Relaxed structures: C2/c CaAl4O7(11-1) on F-43m InSb(110)

2 cells of CaAl4O7(11-1) on 4 of InSb(110), with [112] along [1-1-2]; the film is strained by −1.8% and −4.7% in the plane and +2.7% along its normal. The learned potential PET-MAD placed the film on the substrate, for up to three pairs of terminations. DFT then relaxed up to 6 Å on each side of the interface, with the rest of the substrate held and the rest of the film rigid, and the same atoms of each slab alone.

The interface (64 Al, 16 Ca, 40 In, 112 O and 40 Sb atoms), relaxed in r2SCAN+rVV10:
272
Lattice="4.6157 6.5275 0 -13.847 6.5275 0 0 0 56" pbc="T T F"
Sb -9.231 5.098 7.585
Sb -4.616 5.098 7.585
Sb 0 5.098 7.585
Sb -9.231 11.625 7.585
In -6.927 3.734 8.402
In -2.311 3.734 8.402
In 2.305 3.734 8.402
In -6.927 10.262 8.402
In -9.225 6.472 10.086
In -4.609 6.472 10.086
In 0.006 6.472 10.086
In -9.225 13 10.086
Sb -2.302 1.583 10.18
Sb -11.533 8.11 10.18
Sb -6.917 8.11 10.18
Sb -2.302 8.11 10.18
In -6.923 3.264 12.454
In -2.308 3.264 12.454
In 2.308 3.264 12.454
Sb -9.231 4.896 12.454
Sb -4.616 4.896 12.454
Sb 0 4.896 12.454
In -6.924 9.791 12.454
Sb -9.231 11.423 12.454
In 0 0 14.762
Sb -2.308 1.632 14.762
In -9.231 6.527 14.762
In -4.616 6.527 14.762
In 0 6.527 14.762
Sb -11.539 8.159 14.762
Sb -6.924 8.159 14.762
Sb -2.308 8.159 14.762
In -6.923 3.264 17.07
In -2.308 3.264 17.07
In 2.308 3.264 17.07
Sb -9.231 4.896 17.07
Sb -4.616 4.896 17.07
Sb 0 4.896 17.07
In -6.924 9.791 17.07
Sb -9.231 11.423 17.07
In 0 0 19.378
Sb -2.308 1.632 19.378
In -9.231 6.527 19.378
In -4.616 6.527 19.378
In 0 6.527 19.378
Sb -11.539 8.159 19.378
Sb -6.924 8.159 19.378
Sb -2.308 8.159 19.378
In -6.923 3.264 21.685
In -2.308 3.264 21.685
In 2.308 3.264 21.685
Sb -9.231 4.896 21.685
Sb -4.616 4.896 21.685
Sb 0 4.896 21.685
In -6.924 9.791 21.685
Sb -9.231 11.423 21.685
In 0 0 23.993
Sb -2.308 1.632 23.993
In -9.231 6.527 23.993
In -4.616 6.527 23.993
In 0 6.527 23.993
Sb -11.539 8.159 23.993
Sb -6.924 8.159 23.993
Sb -2.308 8.159 23.993
In -6.839 3.421 26.049
Sb -9.235 11.058 26.047
In 1.995 3.463 26.223
In -2.088 3.269 26.308
Sb -9.196 4.902 26.258
Sb -4.511 4.893 26.359
In -6.807 9.676 26.355
Sb -0.149 5.25 26.601
Sb 1.974 7.557 27.88
In 4.473 6.364 28.074
Sb -11.593 7.823 28.152
Sb -2.853 8.566 28.339
In -9.075 6.626 28.475
In -4.828 6.519 28.664
Sb -6.97 8.378 28.876
In -0.763 7.008 29.458
O -11.691 7.989 30.159
Al -3.794 10.38 30.18
Al -1.684 1.017 30.34
O -9.006 5.486 30.37
O 4.471 6.571 30.464
O -4.624 5.46 30.65
O -10.278 10.46 30.804
O -1.663 2.568 30.959
O -2.604 7.415 31.104
O -6.987 3.63 31.174
Al -10.706 8.909 31.315
O -4.727 9.416 31.404
O 2.184 6.389 31.493
Al -12.595 7.036 31.474
Al -6.467 9.03 31.496
Al -5.431 4.225 31.634
Al 0.46 6.04 31.647
Al -3.43 6.106 31.807
Al 3.548 5.279 31.858
O -9.428 7.941 31.924
O -11.27 5.932 31.984
Al -9.519 6.207 31.959
O -4.396 2.852 32.096
O 0.243 4.419 32.119
O -6.721 7.445 32.085
Al -3.172 8.732 32.069
Al -2.591 3.131 32.248
O -2.586 4.843 32.519
O -12.186 8.486 32.492
O -7.276 9.992 32.684
O -8.968 12.534 32.899
O -0.164 6.852 33.037
Al 1.266 3.536 33.118
O -5.664 4.991 33.17
O -4.107 7.232 33.238
Al -5.817 6.688 33.302
Al -7.477 11.575 33.312
O 2.861 4.277 33.355
Al -0.536 8.456 33.434
O -2.245 8.915 33.544
O -8.99 5.748 33.613
O -2.077 2.435 33.782
Ca -8.294 8.364 33.861
Ca -1.109 5.144 34.137
Ca -0.346 1.165 34.512
Ca -7.303 4.386 34.607
O 0.458 3.502 34.673
O -6.64 7.017 34.789
O -11.42 5.454 34.933
Al -3.406 7.727 34.908
Al -10.423 10.977 35.014
O -4.534 2.299 35.056
O -8.778 10.416 35.122
Al -9.771 6.047 35.204
Al -2.869 2.808 35.292
O -1.879 7.005 35.318
O -3.997 9.259 35.445
O 3.107 6.05 35.51
O -9.703 7.737 35.543
O -2.657 4.455 35.629
Al 0.886 3.286 36.326
Al -6.038 6.55 36.326
O -4.277 6.742 36.316
Al -0.664 7.772 36.281
O -11.201 10.005 36.316
Al -7.588 11.036 36.281
O 0.652 1.573 36.574
O -2.153 1.911 36.582
O -6.271 4.837 36.574
O -9.077 5.175 36.582
O 0.47 6.534 36.838
Al 2.231 6.725 36.829
O -6.453 9.798 36.838
Al -4.692 9.989 36.829
Al -3.141 5.505 36.872
Al -10.064 8.769 36.872
O -1.087 8.781 37.595
O -8.011 12.044 37.595
O 0.059 3.986 37.666
O -6.864 7.25 37.666
Al -5.599 3.932 37.888
O -1.954 6.203 37.931
Al -12.522 7.196 37.888
O -8.878 9.466 37.931
O -3.947 4.502 38.132
Al -0.339 5.583 38.125
O -10.87 7.766 38.132
Al -7.263 8.847 38.125
O 2.716 6.291 38.454
O -4.208 9.555 38.454
Ca -1.178 2.377 38.663
Ca -8.102 5.641 38.663
Ca -2.528 8.108 39.224
Ca -9.452 11.372 39.224
O 0.501 0.929 39.43
O -6.423 4.192 39.43
Al -3.37 4.902 39.757
O 0.238 5.984 39.751
Al -10.294 8.166 39.757
O -6.686 9.248 39.751
O -1.757 4.281 39.956
Al 1.891 6.552 39.995
O -8.68 7.545 39.956
Al -5.032 9.816 39.995
O -3.766 6.499 40.22
O -10.69 9.763 40.22
O -2.62 1.703 40.29
O -9.544 4.967 40.29
O -4.18 3.952 41.045
Al -0.567 4.982 41.01
O -11.103 7.216 41.045
Al -7.49 8.246 41.01
Al -5.94 3.76 41.055
Al -12.864 7.024 41.055
O 2.561 5.649 41.31
O -1.558 8.575 41.303
O -4.363 8.913 41.31
O -8.481 11.839 41.303
Al -3.043 2.716 41.601
O 0.568 3.744 41.567
Al 2.329 3.936 41.558
Al -9.967 5.98 41.601
O -6.356 7.008 41.567
Al -4.594 7.199 41.558
O -0.989 5.991 42.324
O -7.913 9.255 42.324
O 0.157 1.197 42.394
O -6.766 4.461 42.394
Al -0.885 7.67 42.617
Al -7.809 10.934 42.617
O -1.856 3.413 42.66
O -8.78 6.677 42.66
Al -0.241 2.794 42.854
Al -7.165 6.058 42.854
O 0.767 8.24 42.86
O -6.157 11.504 42.86
O -4.067 6.821 43.199
O -10.991 10.085 43.199
Ca 3.629 6.104 43.479
Ca -3.294 9.367 43.479
Ca -2.403 5.263 43.965
Ca -9.327 8.527 43.965
O -1.537 7.9 44.244
O -8.461 11.164 44.244
O 0.345 3.299 44.432
O -6.579 6.562 44.432
O -1.66 1.531 44.501
Al -3.307 1.982 44.532
O -8.584 4.795 44.501
Al -10.231 5.246 44.532
Al 1.998 3.821 44.715
Al -4.926 7.085 44.715
O -3.559 3.583 45.124
O -10.482 6.846 45.124
O 2.249 5.44 45.191
O -4.674 8.704 45.191
Al -0.484 2.192 45.554
Al -7.408 5.456 45.554
O 0.507 0.746 45.686
O -6.416 4.01 45.686
O -1.292 5.638 45.906
Al -1.081 7.343 45.852
O -8.215 8.902 45.906
Al -8.004 10.607 45.852
O -4.346 6.014 45.963
O 0.707 7.622 46.032
O -11.27 9.278 45.963
O -6.217 10.886 46.032
Al -4.74 4.338 46.102
Al -11.663 7.601 46.102
Al 1.755 6.22 46.666
Al -5.168 9.483 46.666
O -0.868 3.007 46.991
O -7.792 6.271 46.991
O -2.005 8.027 47.181
O -8.929 11.291 47.181
Al -6.752 3.231 47.3
Al -13.676 6.494 47.3
Al -0.807 4.729 47.351
Al -7.731 7.992 47.351
O 3.103 6.923 47.594
O -3.821 10.186 47.594
O 0.833 5.207 47.721
O -6.091 8.471 47.721
O -5.047 3.746 47.753
O -11.97 7.01 47.753
Ca -2.876 2.676 47.941
Ca -9.8 5.94 47.941
Ca -3.494 6.516 47.956
Ca -10.417 9.78 47.956
O -2.23 4.8 48.399
O -9.153 8.063 48.399

The strained slab of C2/c CaAl4O7(11-1) alone (64 Al, 16 Ca and 112 O atoms), relaxed in r2SCAN+rVV10:
192
Lattice="4.6157 6.5275 0 -13.847 6.5275 0 0 0 32" pbc="T T F"
O -11.492 8.207 6.967
O -6.703 3.482 7.155
Al -1.537 0.894 7.313
O -2.158 2.414 7.36
O -8.907 5.86 7.434
O -9.58 10.486 7.437
O -0.075 0.088 7.459
O -4.535 5.498 7.451
O -2.291 7.207 7.644
Al -10.135 8.931 7.64
Al -7.871 4.641 7.851
O 2.164 6.067 7.909
Al -5.328 4.144 8.017
Al -12.421 7.277 8.062
Al -2.75 8.708 8.211
O -4.273 9.699 8.309
Al -3.255 6.047 8.427
Al 0.573 5.778 8.495
Al -10.159 11.63 8.559
O 0.173 4.172 8.651
O -6.483 7.761 8.661
O -11.427 5.979 8.761
Al -5.878 9.314 8.77
O -4.429 2.933 8.899
Al -2.621 3.09 8.881
Al -9.716 6.377 8.857
O -9.528 8.09 8.996
O -2.406 4.765 9.141
O -6.56 4.994 9.122
O 1.01 1.605 9.518
Al -5.882 6.54 9.685
O -0.054 6.781 9.675
Al 1.111 3.276 9.786
O 2.694 4.04 9.866
O -4.137 6.803 9.942
O -2.241 8.867 9.902
O -6.884 10.09 9.855
O -9.226 12.093 9.986
Al -0.578 8.365 10.086
Al -7.549 11.653 10.122
O -2.139 2.286 10.363
O -9.12 5.655 10.36
Ca -8.149 8.374 10.704
Ca -1.145 5.113 10.881
Ca -0.396 1 11.2
Ca -7.419 4.261 11.21
O -6.576 6.723 11.302
O 0.34 3.52 11.353
Al -3.571 7.539 11.519
Al -10.457 10.892 11.516
O -4.587 2.213 11.703
O -11.551 5.551 11.735
Al -2.899 2.693 11.904
Al -9.858 5.995 11.928
O -1.943 7.007 11.871
O -8.858 10.248 11.864
O -4.08 9.127 12.041
O 2.913 5.909 12.105
O -2.746 4.363 12.238
O -9.617 7.647 12.245
Al -0.73 7.667 12.92
Al -7.654 10.931 12.92
Al 0.82 3.181 12.965
Al -6.104 6.445 12.965
O -4.343 6.637 12.955
O -11.267 9.901 12.955
O 0.586 1.468 13.213
O -2.219 1.806 13.22
O -6.337 4.732 13.213
O -9.143 5.07 13.22
Al -3.207 5.401 13.511
O 0.404 6.429 13.477
Al 2.165 6.62 13.468
Al -10.13 8.665 13.511
O -6.519 9.693 13.477
Al -4.758 9.884 13.468
O -1.153 8.676 14.234
O -8.077 11.94 14.234
O -0.007 3.882 14.304
O -6.93 7.146 14.304
Al -5.665 3.828 14.527
Al -12.588 7.092 14.527
O -2.02 6.098 14.57
O -8.944 9.362 14.57
O -4.013 4.397 14.77
Al -0.405 5.479 14.764
O -10.936 7.661 14.77
Al -7.329 8.742 14.764
O 2.65 6.187 15.093
O -4.274 9.45 15.093
Ca -1.244 2.273 15.302
Ca -8.168 5.536 15.302
Ca -2.594 8.004 15.863
Ca -9.518 11.268 15.863
O 0.435 0.824 16.069
O -6.489 4.088 16.069
Al -3.436 4.798 16.396
O 0.172 5.88 16.39
Al -10.36 8.062 16.396
O -6.752 9.144 16.39
O -1.823 4.176 16.595
Al 1.825 6.448 16.633
O -8.746 7.44 16.595
Al -5.098 9.712 16.633
O -2.686 1.598 16.929
O -9.61 4.862 16.929
O -3.832 6.394 16.859
O -10.756 9.658 16.859
Al -0.633 4.878 17.648
Al -7.556 8.142 17.648
Al -6.006 3.655 17.694
O -4.246 3.848 17.683
Al -12.93 6.919 17.694
O -11.169 7.111 17.683
O 2.494 5.544 17.949
O -1.624 8.47 17.942
O -4.429 8.808 17.949
O -8.547 11.734 17.942
Al -3.109 2.611 18.24
O 0.502 3.64 18.206
Al 2.263 3.831 18.197
Al -10.033 5.875 18.24
O -6.422 6.904 18.206
Al -4.66 7.095 18.197
O 0.091 1.092 19.033
O -6.832 4.356 19.033
O -1.055 5.887 18.963
O -7.979 9.15 18.963
O -1.922 3.309 19.299
O -8.846 6.573 19.299
Al -0.951 7.566 19.255
Al -7.875 10.83 19.255
Al -0.307 2.689 19.492
Al -7.231 5.953 19.492
O 0.701 8.135 19.499
O -6.223 11.399 19.499
O -4.133 6.716 19.838
O -11.057 9.98 19.838
Ca 3.563 5.999 20.118
Ca -3.36 9.263 20.118
Ca -2.469 5.159 20.604
Ca -9.393 8.422 20.604
O -1.603 7.795 20.883
O -8.527 11.059 20.883
O -1.726 1.426 21.14
O 0.279 3.194 21.071
O -8.65 4.69 21.14
O -6.645 6.458 21.071
Al -3.373 1.878 21.171
Al -10.297 5.142 21.171
Al 1.932 3.716 21.354
Al -4.992 6.98 21.354
O -3.625 3.478 21.763
O 2.183 5.335 21.83
O -10.548 6.742 21.763
O -4.74 8.599 21.83
Al -0.55 2.087 22.193
Al -7.474 5.351 22.193
O 0.441 0.641 22.325
O -6.482 3.905 22.325
O -1.358 5.533 22.545
Al -1.147 7.238 22.491
O -8.281 8.797 22.545
Al -8.07 10.502 22.491
O -4.412 5.91 22.602
O -11.336 9.173 22.602
Al -4.806 4.233 22.741
Al -11.729 7.497 22.741
O 0.641 7.517 22.671
O -6.283 10.781 22.671
Al 1.689 6.115 23.305
Al -5.234 9.379 23.305
O -0.934 2.903 23.63
O -7.858 6.166 23.63
O -2.071 7.923 23.819
O -8.995 11.186 23.819
Al -2.202 9.653 23.938
Al -9.126 12.917 23.938
Al -0.873 4.624 23.99
Al -7.797 7.888 23.99
O 3.036 6.818 24.233
O -3.887 10.082 24.233
O -5.113 3.642 24.392
O 0.767 5.103 24.36
O -12.036 6.905 24.392
O -6.157 8.367 24.36
Ca -2.942 2.571 24.579
Ca -9.866 5.835 24.579
Ca -3.56 6.411 24.595
Ca -10.483 9.675 24.595
O -2.296 4.695 25.038
O -9.219 7.959 25.038

The interface (64 Al, 16 Ca, 40 In, 112 O and 40 Sb atoms), relaxed in r2SCAN+rVV10:
272
Lattice="4.6157 6.5275 0 -13.847 6.5275 0 0 0 56" pbc="T T F"
Sb -9.231 5.098 7.543
Sb -4.616 5.098 7.543
Sb 0 5.098 7.543
Sb -9.231 11.625 7.543
In -6.927 3.734 8.36
In -2.311 3.734 8.36
In 2.305 3.734 8.36
In -6.927 10.262 8.36
In -9.225 6.472 10.044
In -4.609 6.472 10.044
In 0.006 6.472 10.044
In -9.225 13 10.044
Sb -2.302 1.583 10.138
Sb -11.533 8.11 10.138
Sb -6.917 8.11 10.138
Sb -2.302 8.11 10.138
In -6.923 3.264 12.412
In -2.308 3.264 12.412
In 2.308 3.264 12.412
Sb -9.231 4.896 12.412
Sb -4.616 4.896 12.412
Sb 0 4.896 12.412
In -6.924 9.791 12.412
Sb -9.231 11.423 12.412
In 0 0 14.72
Sb -2.308 1.632 14.72
In -9.231 6.527 14.72
In -4.616 6.527 14.72
In 0 6.527 14.72
Sb -11.539 8.159 14.72
Sb -6.924 8.159 14.72
Sb -2.308 8.159 14.72
In -6.923 3.264 17.028
In -2.308 3.264 17.028
In 2.308 3.264 17.028
Sb -9.231 4.896 17.028
Sb -4.616 4.896 17.028
Sb 0 4.896 17.028
In -6.924 9.791 17.028
Sb -9.231 11.423 17.028
In 0 0 19.336
Sb -2.308 1.632 19.336
In -9.231 6.527 19.336
In -4.616 6.527 19.336
In 0 6.527 19.336
Sb -11.539 8.159 19.336
Sb -6.924 8.159 19.336
Sb -2.308 8.159 19.336
In -6.923 3.264 21.644
In -2.308 3.264 21.644
In 2.308 3.264 21.644
Sb -9.231 4.896 21.644
Sb -4.616 4.896 21.644
Sb 0 4.896 21.644
In -6.924 9.791 21.644
Sb -9.231 11.423 21.644
In 0 0 23.952
Sb -2.308 1.632 23.952
In -9.231 6.527 23.952
In -4.616 6.527 23.952
In 0 6.527 23.952
Sb -11.539 8.159 23.952
Sb -6.924 8.159 23.952
Sb -2.308 8.159 23.952
In -6.875 3.483 26.019
Sb -9.167 11.113 26.045
In -2.386 3.335 26.242
In 2.231 3.197 26.282
Sb -9.262 4.936 26.267
Sb -0.027 4.877 26.312
Sb -4.609 5.087 26.43
In -6.774 9.563 26.427
In 0.123 0.181 27.758
In -9.153 6.989 28.215
Sb -2.397 8.499 28.284
Sb -2.262 1.489 28.406
In -0.219 6.78 28.419
In -4.678 6.937 28.737
Sb -11.624 8.285 28.727
Sb -6.994 8.537 29.06
Ca -5.3 2.913 30.674
O -3.939 6.253 30.689
O -0.56 6.986 30.678
O -5.256 11.116 30.743
Al -1.405 2.04 30.871
Ca -11.753 5.829 30.857
O -6.453 4.882 30.998
O -1.835 3.62 31.218
Al -8.2 5.205 31.271
O -8.578 6.877 31.328
Al -2.346 6.906 31.323
O 2.433 3.462 31.366
O 0.154 1.501 31.536
O -9.23 11.888 31.494
O -2.516 8.616 31.601
O 2.387 7.256 31.827
Al -5.061 5.527 31.918
Al 0.638 6.85 32.054
Al -12.227 8.758 32.226
Al -10.04 10.538 32.206
Al -5.61 10.458 32.37
O -4.166 4.048 32.536
Al 3.96 6.625 32.524
O -11.131 7.345 32.596
Al -2.339 4.29 32.709
Al -9.285 7.585 32.727
O -6.064 8.867 32.705
O -8.544 4.321 32.823
O 0.417 5.337 32.772
O -2.287 6.017 32.789
O -9.098 9.296 32.865
Al -2.959 9.415 33.046
O 0.073 8.005 33.237
O -6.829 11.379 33.223
O -5.574 6.202 33.395
O 1.434 2.849 33.82
O 3.144 5.113 33.77
Al -4.73 3.042 33.941
Al 1.426 4.559 33.884
Al -5.398 7.822 33.869
Al -11.831 6.359 34.004
O -13.524 6.861 33.974
O -6.374 3.514 34.089
O -3.745 8.312 34.161
O -1.855 3.643 34.279
O -8.767 6.955 34.289
Ca -0.971 6.35 34.609
Ca -7.777 9.591 34.615
Ca -7.033 5.52 35.055
Ca -0.132 2.296 35.244
O 0.667 4.926 35.408
O -6.285 8.032 35.361
Al 3.786 5.588 35.511
O -4.159 3.298 35.606
O -11.132 6.628 35.613
Al -3.105 8.824 35.721
O -8.464 11.464 35.809
Al -2.554 3.948 35.892
Al -9.474 7.213 35.884
O -1.554 8.112 35.956
O -1.257 0.623 36.122
O -8.18 3.887 36.122
O -2.419 5.619 36.192
O -9.342 8.883 36.192
Al -4.981 2.371 36.911
O 2.945 4.604 36.947
Al -11.904 5.634 36.911
O -3.978 7.868 36.947
Al 1.185 4.412 36.957
Al -5.739 7.676 36.957
O 0.952 2.699 37.205
O -1.854 3.037 37.212
O -5.972 5.963 37.205
O -8.777 6.301 37.212
Al -2.085 1.324 37.46
Al -9.009 4.588 37.46
Al -2.842 6.632 37.503
O 0.769 7.66 37.469
Al -9.765 9.896 37.503
O -6.154 10.924 37.469
O -5.404 3.379 38.226
O -12.327 6.643 38.226
O 0.359 5.113 38.296
O -6.565 8.376 38.296
Al -5.299 5.059 38.518
Al -12.223 8.322 38.518
O -1.655 7.329 38.562
O -8.578 10.593 38.562
O -3.647 5.628 38.762
Al -0.04 6.71 38.756
O -10.571 8.892 38.762
Al -6.963 9.973 38.756
O -1.6 0.89 39.085
O -8.524 4.154 39.085
Ca -0.879 3.504 39.294
Ca -7.802 6.767 39.294
Ca -2.229 9.235 39.855
Ca -9.152 12.499 39.855
O 0.8 2.055 40.06
O -6.124 5.319 40.06
Al -3.071 6.029 40.388
O 0.537 7.111 40.382
Al -9.994 9.293 40.388
O -6.386 10.375 40.382
Al -2.425 1.151 40.625
Al -9.348 4.415 40.625
O -1.458 5.407 40.587
O -8.381 8.671 40.587
O -2.321 2.829 40.921
O -9.244 6.093 40.921
O -3.467 7.625 40.851
O -10.39 10.889 40.851
Al -0.267 6.109 41.64
Al -7.191 9.373 41.64
Al -5.641 4.886 41.686
O -3.88 5.079 41.675
Al -12.564 8.15 41.686
O -10.804 8.342 41.675
O -5.874 3.174 41.934
O -12.798 6.437 41.934
O 2.86 6.775 41.941
O -4.064 10.039 41.941
Al -2.744 3.842 42.232
O 0.867 4.871 42.198
Al 2.628 5.062 42.189
Al -9.667 7.106 42.232
O -6.056 8.135 42.198
Al -4.295 8.326 42.189
O 0.457 2.323 43.025
O -6.467 5.587 43.025
O -0.69 7.117 42.955
O -7.614 10.381 42.955
Al -0.586 8.797 43.247
Al -7.509 12.061 43.247
O -1.557 4.54 43.291
O -8.48 7.803 43.291
O -3.571 2.889 43.523
Al 0.041 3.915 43.503
O -10.495 6.152 43.523
Al -6.882 7.179 43.503
O 3.156 4.624 43.772
O -3.768 7.888 43.772
Ca -0.676 0.669 44.032
Ca -7.6 3.933 44.032
Ca -2.167 6.392 44.585
Ca -9.091 9.656 44.585
O -1.271 9.026 44.855
O -8.194 12.29 44.855
O -1.305 2.611 45.144
O 0.623 4.411 45.138
O -8.228 5.875 45.144
O -6.3 7.675 45.138
Al -2.953 3.107 45.16
Al -9.876 6.371 45.16
Al 2.334 4.883 45.293
Al -4.59 8.147 45.293
O 2.522 6.539 45.653
O -4.401 9.803 45.653
O -3.114 4.636 45.951
O -10.038 7.899 45.951
Al -0.179 3.235 46.277
Al -7.103 6.499 46.277
O 1.005 1.979 46.411
O -5.919 5.242 46.411
O -0.954 6.743 46.437
O -3.803 7.175 46.444
O -7.878 10.006 46.437
O -10.727 10.438 46.444
Al -0.791 8.467 46.459
Al -7.715 11.731 46.459
O -3.558 2.126 46.574
O -10.481 5.389 46.574
Al -4.247 5.598 46.861
Al -11.17 8.862 46.861
Al 2.255 7.307 47.155
Al -4.668 10.571 47.155
Al -0.103 5.808 47.545
Al -7.026 9.071 47.545
O -0.662 4.206 47.673
O -7.585 7.47 47.673
O -1.485 9.191 47.832
O -8.408 12.454 47.832
Al 0.663 1.08 47.952
O -1.063 1.622 48.006
Al -6.261 4.344 47.952
O -7.986 4.885 48.006
Ca -2.747 3.469 48.306
O 1.259 6.451 48.274
Ca -9.67 6.732 48.306
O -5.665 9.715 48.274
O -4.549 4.872 48.461
O -11.472 8.136 48.461

The strained slab of C2/c CaAl4O7(11-1) alone (64 Al, 16 Ca and 112 O atoms), relaxed in r2SCAN+rVV10:
192
Lattice="4.6157 6.5275 0 -13.847 6.5275 0 0 0 32" pbc="T T F"
Ca -5.13 2.902 7.119
Ca -12.062 6.169 7.111
O -3.611 6.163 7.208
O -0.341 7.206 7.216
O -10.535 9.428 7.207
O -7.264 10.475 7.218
O 0.716 1.646 7.399
O -6.203 4.906 7.393
O -1.704 3.488 7.742
O -8.617 6.754 7.743
Al -0.875 2.051 7.841
Al -7.792 5.316 7.841
Al -2.096 6.867 7.764
Al -9.02 10.132 7.765
O -2.407 8.599 7.895
O -9.334 11.863 7.893
Al -4.8 5.578 8.312
Al -11.722 8.841 8.314
Al 0.814 7.013 8.548
O 2.68 7.316 8.464
O -4.242 10.582 8.464
Al -6.109 10.283 8.55
O -4.09 4.03 9.012
O -11.012 7.29 9.006
O 0.723 5.433 9.116
O -6.203 8.704 9.118
Al -2.29 4.27 9.175
Al 3.797 6.105 9.236
Al -9.213 7.533 9.173
Al -3.126 9.368 9.236
O -2.035 5.982 9.278
O -8.962 9.246 9.277
O 1.405 2.869 9.801
O -5.529 6.136 9.794
O 0.189 8.038 9.828
O -6.734 11.303 9.833
O -6.541 3.586 10.27
Al 1.478 4.501 10.284
O -13.464 6.851 10.268
Al -5.449 7.766 10.282
Al -4.851 3.092 10.375
Al -11.774 6.358 10.374
O 3.104 5.105 10.51
O -3.821 8.366 10.508
O -1.803 3.585 10.731
O -8.73 6.848 10.731
Ca -0.853 6.354 11.092
Ca -7.777 9.618 11.091
Ca -0.029 2.242 11.566
Ca -6.955 5.507 11.566
O 0.631 4.721 11.793
O -6.294 7.984 11.793
O -4.231 3.401 12.036
O -11.156 6.667 12.036
Al 3.77 5.559 12.087
Al -3.154 8.823 12.086
Al -2.549 3.937 12.303
Al -9.473 7.201 12.304
O -1.558 8.193 12.308
O -8.482 11.457 12.309
O -1.257 0.625 12.553
O -8.18 3.888 12.553
O -2.418 5.62 12.622
O -9.342 8.884 12.622
Al -4.98 2.372 13.342
Al -11.904 5.636 13.342
Al 1.185 4.413 13.387
O 2.946 4.605 13.377
Al -5.738 7.677 13.387
O -3.978 7.869 13.377
O 0.952 2.7 13.636
O -1.853 3.038 13.643
O -5.972 5.964 13.636
O -8.777 6.302 13.643
Al -2.085 1.325 13.891
Al -9.008 4.589 13.891
Al -2.841 6.633 13.934
O 0.77 7.661 13.9
Al -9.765 9.897 13.934
O -6.154 10.925 13.9
O -5.403 3.381 14.656
O 0.359 5.114 14.727
O -12.327 6.644 14.656
O -6.565 8.378 14.727
Al -5.299 5.06 14.949
Al -12.222 8.324 14.949
O -1.655 7.33 14.993
O -8.578 10.594 14.993
O -3.647 5.629 15.193
Al -0.04 6.711 15.186
O -10.571 8.893 15.193
Al -6.963 9.975 15.186
O -1.6 0.891 15.515
O -8.524 4.155 15.515
Ca -0.879 3.505 15.724
Ca -7.802 6.769 15.724
Ca -2.229 9.236 16.286
Ca -9.152 12.5 16.286
O 0.8 2.056 16.491
O -6.123 5.32 16.491
Al -3.071 6.03 16.818
O 0.538 7.112 16.812
Al -9.994 9.294 16.818
O -6.386 10.376 16.812
O -1.457 5.409 17.017
O -8.381 8.672 17.017
Al -2.425 1.152 17.056
Al -9.348 4.416 17.056
O -3.467 7.626 17.282
O -10.39 10.89 17.282
O -2.321 2.83 17.351
O -9.244 6.094 17.351
Al -5.64 4.888 18.116
O -3.88 5.08 18.106
Al -0.267 6.11 18.071
Al -12.564 8.151 18.116
O -10.803 8.343 18.106
Al -7.19 9.374 18.071
O -5.874 3.175 18.364
O -12.797 6.439 18.364
O 2.86 6.776 18.372
O -4.063 10.04 18.372
O 0.868 4.872 18.628
Al 2.629 5.063 18.619
O -6.056 8.136 18.628
Al -4.295 8.327 18.619
Al -2.743 3.844 18.662
Al -9.667 7.107 18.662
O -0.69 7.119 19.385
O -7.613 10.383 19.385
O 0.457 2.325 19.456
O -6.467 5.588 19.456
O -1.557 4.541 19.721
O -8.48 7.805 19.721
Al -0.585 8.798 19.678
Al -7.509 12.062 19.678
Al 0.042 3.917 19.934
Al -6.882 7.18 19.934
O -3.571 2.89 19.953
O -10.494 6.154 19.953
O 3.156 4.625 20.203
O -3.767 7.889 20.203
Ca -0.676 0.671 20.462
Ca -7.599 3.934 20.462
Ca -2.167 6.394 21.016
Ca -9.091 9.657 21.016
O -1.27 9.027 21.286
O -8.194 12.291 21.286
O -1.304 2.612 21.574
Al -2.953 3.108 21.591
O 0.624 4.413 21.569
O -8.228 5.876 21.574
Al -9.876 6.372 21.591
O -6.3 7.676 21.569
Al 2.334 4.885 21.724
Al -4.589 8.148 21.724
O 2.522 6.54 22.083
O -4.401 9.804 22.083
O -3.114 4.637 22.382
O -10.038 7.901 22.382
Al -0.179 3.236 22.708
Al -7.102 6.5 22.708
O 1.005 1.98 22.842
O -5.918 5.244 22.842
O -0.954 6.744 22.867
O -3.803 7.176 22.874
Al -0.791 8.469 22.889
O -7.877 10.008 22.867
O -10.727 10.44 22.874
Al -7.714 11.732 22.889
O -3.557 2.127 23.004
O -10.481 5.391 23.004
Al -4.246 5.599 23.292
Al -11.17 8.863 23.292
Al 2.256 7.308 23.585
Al -4.668 10.572 23.585
Al -0.103 5.809 23.976
Al -7.026 9.072 23.976
O -0.662 4.207 24.104
O -7.585 7.471 24.104
O -1.485 9.192 24.263
O -8.408 12.456 24.263
Al 0.663 1.081 24.382
O -1.063 1.623 24.436
Al -6.26 4.345 24.382
O -7.986 4.886 24.436
Ca -2.747 3.47 24.737
O 1.259 6.452 24.705
Ca -9.67 6.734 24.737
O -5.664 9.716 24.705
O -4.548 4.874 24.892
O -11.472 8.137 24.892
